Relaxed structures: Fm-3m ThSe(100) on Pm-3n Nb3Ge(100)

8 cells of ThSe(100) on 5 of Nb3Ge(100), with [010] along [012]; the film is strained by −3.1% and −3.1% in the plane and +1.5% along its normal. The learned potential PET-MAD placed the film on the substrate, for up to three pairs of terminations. DFT then relaxed up to 6 Å on each side of the interface, with the rest of the substrate held and the rest of the film rigid, and the same atoms of each slab alone.

The interface (25 Ge, 75 Nb, 32 Se and 32 Th atoms), relaxed in r2SCAN+rVV10:
164
Lattice="5.1336 10.2672 0 -10.2672 5.1336 0 0 0 38.4" pbc="T T F"
Nb -0.009 2.557 7.416
Nb -5.142 7.691 7.416
Nb -0.009 7.691 7.416
Nb -5.142 12.824 7.416
Nb -0.009 12.824 7.416
Ge -5.139 5.129 8.629
Ge -0.005 5.129 8.629
Ge -5.139 10.262 8.629
Ge -0.005 10.262 8.629
Ge 5.128 10.262 8.629
Nb -2.57 1.328 8.686
Nb -2.568 3.801 8.675
Nb -7.703 6.461 8.686
Nb -2.57 6.461 8.686
Nb 2.564 6.461 8.686
Nb -7.702 8.935 8.675
Nb -2.568 8.935 8.675
Nb 2.565 8.935 8.675
Nb -2.57 11.595 8.686
Nb -2.568 14.069 8.675
Nb -5.129 2.564 9.812
Nb 0.004 2.564 9.812
Nb -5.129 7.698 9.812
Nb 0.004 7.698 9.812
Nb -5.129 12.831 9.812
Nb -8.975 5.132 11.161
Nb -6.423 5.132 11.164
Nb -3.842 5.132 11.161
Nb -1.29 5.132 11.164
Nb 1.292 5.132 11.161
Nb -6.423 10.265 11.164
Nb -3.842 10.265 11.161
Nb -1.29 10.265 11.164
Nb 1.292 10.265 11.161
Nb 3.844 10.265 11.164
Ge -2.564 2.565 11.25
Ge -7.698 7.698 11.25
Ge -2.564 7.698 11.25
Ge 2.57 7.698 11.25
Ge -2.564 12.832 11.25
Nb -5.13 2.566 12.45
Nb 0.003 2.566 12.45
Nb -5.13 7.699 12.45
Nb 0.003 7.699 12.45
Nb -5.13 12.833 12.45
Ge 0 0 13.749
Nb -2.567 1.283 13.749
Nb -7.7 3.85 13.749
Nb -2.567 3.85 13.749
Ge -5.134 5.134 13.749
Ge 0 5.134 13.749
Nb -7.7 6.417 13.749
Nb -2.567 6.417 13.749
Nb 2.567 6.417 13.749
Nb -7.7 8.984 13.749
Nb -2.567 8.984 13.749
Nb 2.567 8.984 13.749
Ge -5.134 10.267 13.749
Ge 0 10.267 13.749
Nb -2.567 11.551 13.749
Nb -5.132 2.574 15.054
Nb -0.002 2.574 15.08
Nb -5.146 7.706 15.101
Nb 0.016 7.691 15.087
Nb -5.131 12.83 15.059
Nb -3.834 10.253 16.248
Ge -2.56 12.809 16.25
Ge -2.562 2.575 16.267
Nb -8.992 5.139 16.309
Nb -3.861 5.133 16.279
Nb -1.281 5.144 16.3
Nb 1.281 5.115 16.32
Nb -6.443 5.153 16.269
Ge -7.717 7.709 16.324
Ge -2.575 7.678 16.284
Ge 2.576 7.713 16.274
Nb -1.273 10.256 16.277
Nb 1.301 10.256 16.262
Nb 3.85 10.265 16.27
Nb -6.399 10.258 16.351
Nb -5.076 12.828 17.736
Nb -0.037 12.843 17.713
Nb -0.059 2.568 17.79
Nb 0.087 7.661 17.785
Nb -5.205 7.738 17.861
Ge -5.194 5.133 18.623
Ge 0.064 10.259 18.619
Ge -0.069 5.146 18.725
Nb -2.41 9.013 18.706
Ge 5.047 10.248 18.671
Ge -4.898 10.301 18.678
Nb -2.611 14.071 18.728
Nb -2.695 3.867 18.791
Nb -7.784 6.411 18.842
Nb 2.748 6.384 18.756
Nb 2.507 11.547 18.752
Nb -2.636 6.444 18.938
Nb 2.584 8.924 18.881
Nb -2.439 11.603 18.912
Nb -7.841 8.921 18.993
Th -4.959 12.843 21.014
Se -1.306 7.817 21.105
Se -3.164 2.425 21.178
Se -8.302 4.953 21.22
Se -6.491 10.348 21.264
Th -5.688 3.786 21.395
Se -4.462 6.426 21.45
Th -0.589 1.179 21.468
Se 0.65 3.773 21.483
Th 1.285 6.616 21.462
Se 2.816 9.079 21.461
Th -3.801 9.219 21.518
Se -2.313 11.723 21.495
Th 0.214 10.3 21.551
Th -1.947 5.016 21.813
Th -7.086 7.534 21.81
Th -3.412 2.545 24.23
Th -8.549 5.119 24.237
Th -0.876 7.693 24.208
Th -5.996 10.257 24.238
Th 2.985 8.989 24.317
Th -2.169 11.508 24.345
Th 0.416 3.833 24.392
Th -4.723 6.372 24.375
Se -0.851 1.259 24.719
Se -6.002 3.792 24.686
Se 1.706 6.419 24.697
Se -3.446 8.943 24.735
Se 0.414 10.253 24.748
Se -2.157 5.124 24.848
Se -7.289 7.693 24.837
Se -4.722 12.827 24.752
Se -3.445 2.546 27.328
Se 0.405 3.829 27.328
Se -8.578 5.113 27.328
Se -4.728 6.396 27.328
Se -0.878 7.679 27.328
Se 2.972 8.963 27.328
Se -6.012 10.246 27.328
Se -2.161 11.53 27.328
Th -0.878 1.262 27.839
Th -6.011 3.829 27.839
Th -2.161 5.112 27.839
Th 1.689 6.396 27.839
Th -7.295 7.679 27.839
Th -3.445 8.963 27.839
Th 0.406 10.246 27.839
Th -4.728 12.813 27.839
Th -3.45 2.531 30.263
Th 0.4 3.814 30.263
Th -8.584 5.098 30.263
Th -4.734 6.381 30.263
Th -0.883 7.664 30.263
Th 2.967 8.948 30.263
Th -6.017 10.231 30.263
Th -2.167 11.515 30.263
Se -0.884 1.249 30.996
Se -6.018 3.816 30.996
Se -2.168 5.1 30.996
Se 1.683 6.383 30.996
Se -7.301 7.666 30.996
Se -3.451 8.95 30.996
Se 0.399 10.233 30.996
Se -4.735 12.8 30.996

The strained slab of Fm-3m ThSe(100) alone (32 Se and 32 Th atoms), relaxed in r2SCAN+rVV10:
64
Lattice="5.1336 10.2672 0 -10.2672 5.1336 0 0 0 23.04" pbc="T T F"
Se -3.408 2.653 6.571
Se 0.443 3.936 6.571
Se -8.541 5.22 6.571
Se -4.691 6.503 6.571
Se -0.841 7.786 6.571
Se 3.01 9.07 6.571
Se -5.974 10.353 6.571
Se -2.124 11.637 6.571
Th -0.841 1.37 7.316
Th -5.974 3.936 7.316
Th -2.124 5.22 7.316
Th 1.726 6.503 7.316
Th -7.258 7.787 7.316
Th -3.408 9.07 7.316
Th 0.443 10.353 7.316
Th -4.691 12.92 7.316
Th -3.408 2.653 9.783
Th 0.443 3.936 9.783
Th -8.541 5.22 9.783
Th -4.691 6.503 9.783
Th -0.841 7.786 9.783
Th 3.009 9.07 9.783
Th -5.975 10.353 9.783
Th -2.124 11.636 9.783
Se -0.841 1.369 10.314
Se -5.975 3.936 10.314
Se -2.124 5.22 10.315
Se 1.726 6.503 10.315
Se -7.258 7.786 10.315
Se -3.408 9.07 10.315
Se 0.442 10.353 10.315
Se -4.691 12.92 10.315
Se -3.408 2.655 12.85
Se 0.442 3.938 12.85
Se -8.541 5.221 12.85
Se -4.691 6.505 12.85
Se -0.841 7.788 12.85
Se 3.009 9.071 12.85
Se -5.975 10.355 12.85
Se -2.124 11.638 12.85
Th -0.841 1.371 13.36
Th -5.974 3.938 13.36
Th -2.124 5.221 13.36
Th 1.726 6.505 13.36
Th -7.258 7.788 13.36
Th -3.408 9.071 13.36
Th 0.442 10.355 13.36
Th -4.691 12.921 13.36
Th -3.413 2.64 15.784
Th 0.437 3.923 15.784
Th -8.547 5.206 15.784
Th -4.697 6.49 15.784
Th -0.846 7.773 15.784
Th 3.004 9.056 15.784
Th -5.98 10.34 15.784
Th -2.13 11.623 15.784
Se -0.847 1.358 16.517
Se -5.981 3.925 16.517
Se -2.131 5.208 16.517
Se 1.72 6.492 16.517
Se -7.264 7.775 16.517
Se -3.414 9.058 16.517
Se 0.436 10.342 16.517
Se -4.698 12.909 16.517

The interface (25 Ge, 75 Nb, 32 Se and 32 Th atoms), relaxed in r2SCAN+rVV10:
164
Lattice="5.1336 10.2672 0 -10.2672 5.1336 0 0 0 36" pbc="T T F"
Ge -2.564 2.573 6.527
Nb -9.032 5.131 6.54
Nb -6.364 5.136 6.543
Nb -3.899 5.131 6.54
Nb -1.23 5.136 6.543
Nb 1.235 5.131 6.54
Ge -7.698 7.707 6.527
Ge -2.564 7.707 6.527
Ge 2.569 7.707 6.527
Nb -6.364 10.27 6.543
Nb -3.899 10.265 6.54
Nb -1.23 10.27 6.543
Nb 1.235 10.265 6.54
Nb 3.904 10.269 6.543
Ge -2.564 12.84 6.527
Nb -5.131 2.568 7.521
Nb 0.003 2.568 7.521
Nb -5.131 7.701 7.521
Nb 0.003 7.701 7.521
Nb -5.131 12.835 7.521
Nb -7.7 3.854 8.959
Nb -2.566 3.854 8.959
Ge -5.133 5.132 9.024
Ge 0 5.132 9.024
Nb -7.7 6.415 8.958
Nb -2.566 6.415 8.958
Nb 2.567 6.415 8.958
Nb -7.7 8.987 8.959
Nb -2.566 8.987 8.959
Nb 2.567 8.987 8.959
Ge -5.133 10.265 9.024
Ge 0 10.265 9.024
Ge 5.134 10.265 9.024
Nb -2.566 11.548 8.958
Nb 2.567 11.548 8.958
Nb -0.001 2.565 10.21
Nb -5.134 7.699 10.21
Nb -0.001 7.699 10.21
Nb -5.134 12.832 10.21
Nb -0.001 12.832 10.21
Ge -2.567 2.567 11.514
Nb -8.984 5.134 11.514
Nb -6.417 5.134 11.514
Nb -3.85 5.134 11.514
Nb -1.283 5.134 11.514
Nb 1.283 5.134 11.514
Ge -7.7 7.7 11.514
Ge -2.567 7.7 11.514
Ge 2.567 7.7 11.514
Nb -6.417 10.267 11.514
Nb -3.85 10.267 11.514
Nb -1.283 10.267 11.514
Nb 1.283 10.267 11.514
Nb 3.85 10.267 11.514
Ge -2.567 12.834 11.514
Nb -5.133 2.568 12.784
Nb -0.001 2.574 12.778
Nb -5.131 7.709 12.79
Nb -0.003 7.694 12.789
Nb -5.132 12.829 12.778
Nb -2.583 6.408 14.034
Nb -2.55 8.994 14.034
Ge 0 0.001 14.076
Nb -2.542 3.836 14.086
Nb -7.687 3.864 14.083
Ge -5.167 5.149 14.059
Ge -0.01 5.149 14.104
Nb -7.712 6.43 14.099
Nb 2.554 6.414 14.119
Nb -7.687 8.988 14.12
Nb 2.578 8.972 14.1
Ge -5.124 10.253 14.104
Ge 0.033 10.252 14.059
Nb 2.553 11.537 14.083
Nb -2.592 11.566 14.085
Nb -0.001 12.831 15.337
Nb -0.021 2.631 15.366
Nb -5.135 7.743 15.418
Nb 0.004 7.659 15.418
Nb -5.113 12.77 15.367
Nb -3.834 5.109 16.479
Ge -2.564 7.701 16.453
Nb -1.302 10.294 16.48
Ge -2.623 2.508 16.629
Nb -8.948 5.141 16.582
Ge -7.712 7.703 16.633
Ge 2.58 7.7 16.634
Nb 3.813 10.261 16.581
Ge -2.511 12.893 16.631
Nb 1.252 5.144 16.692
Nb -6.386 10.258 16.691
Nb -1.267 5.076 16.839
Nb -6.316 5.175 16.833
Nb 1.18 10.228 16.836
Nb -3.867 10.324 16.838
Nb -0.041 2.347 17.777
Nb -5.132 2.58 17.831
Nb -5.096 13.064 17.777
Nb -4.927 7.544 17.904
Nb -0.197 7.86 17.903
Se -0.003 0.008 19.244
Se 2.561 5.142 19.351
Se -1.172 3.971 19.546
Se -3.976 11.451 19.558
Se -6.384 6.267 19.692
Se 1.239 9.157 19.685
Se -2.575 7.707 19.771
Th -2.508 1.412 19.855
Th -2.631 14.008 19.858
Th -3.769 5.119 20.016
Th -1.381 10.294 19.998
Th -8.822 7.695 20.169
Th 3.675 7.727 20.163
Se -5.139 2.569 20.29
Th 0.068 6.402 20.276
Th -5.219 9.015 20.279
Th -0.009 0.013 22.541
Th -1.229 3.9 22.7
Th -6.442 6.419 22.75
Th 1.296 9.01 22.743
Th -3.914 11.528 22.701
Th 2.561 5.145 22.791
Th -2.573 7.713 22.772
Th -5.144 2.579 23.008
Se -2.534 1.319 23.126
Se -2.616 14.11 23.126
Se -3.84 5.149 23.205
Se -1.306 10.277 23.205
Se 1.265 2.55 23.308
Se 3.855 7.742 23.306
Se 0.007 6.473 23.351
Se -5.15 8.956 23.353
Se -0.005 0.016 25.82
Se -5.139 2.583 25.82
Se -1.289 3.866 25.82
Se 2.561 5.149 25.82
Se -6.422 6.433 25.82
Se -2.572 7.716 25.82
Se 1.278 8.999 25.82
Se -3.856 11.566 25.82
Th -2.572 1.299 26.33
Th 1.278 2.582 26.33
Th -7.706 3.866 26.33
Th -3.856 5.149 26.33
Th -0.005 6.432 26.33
Th 3.845 7.716 26.33
Th -5.139 8.999 26.33
Th -1.289 10.283 26.33
Th -1.294 3.851 28.755
Th 2.556 5.134 28.755
Th -6.428 6.418 28.755
Th -2.578 7.701 28.755
Th 1.273 8.984 28.755
Th 5.123 10.268 28.755
Th -3.861 11.551 28.755
Th -0.011 12.835 28.755
Se 1.272 2.57 29.488
Se -3.862 5.136 29.488
Se -0.012 6.42 29.488
Se 3.838 7.703 29.488
Se -5.145 8.986 29.488
Se -1.295 10.27 29.488
Se 2.555 11.553 29.488
Se -2.579 14.12 29.488
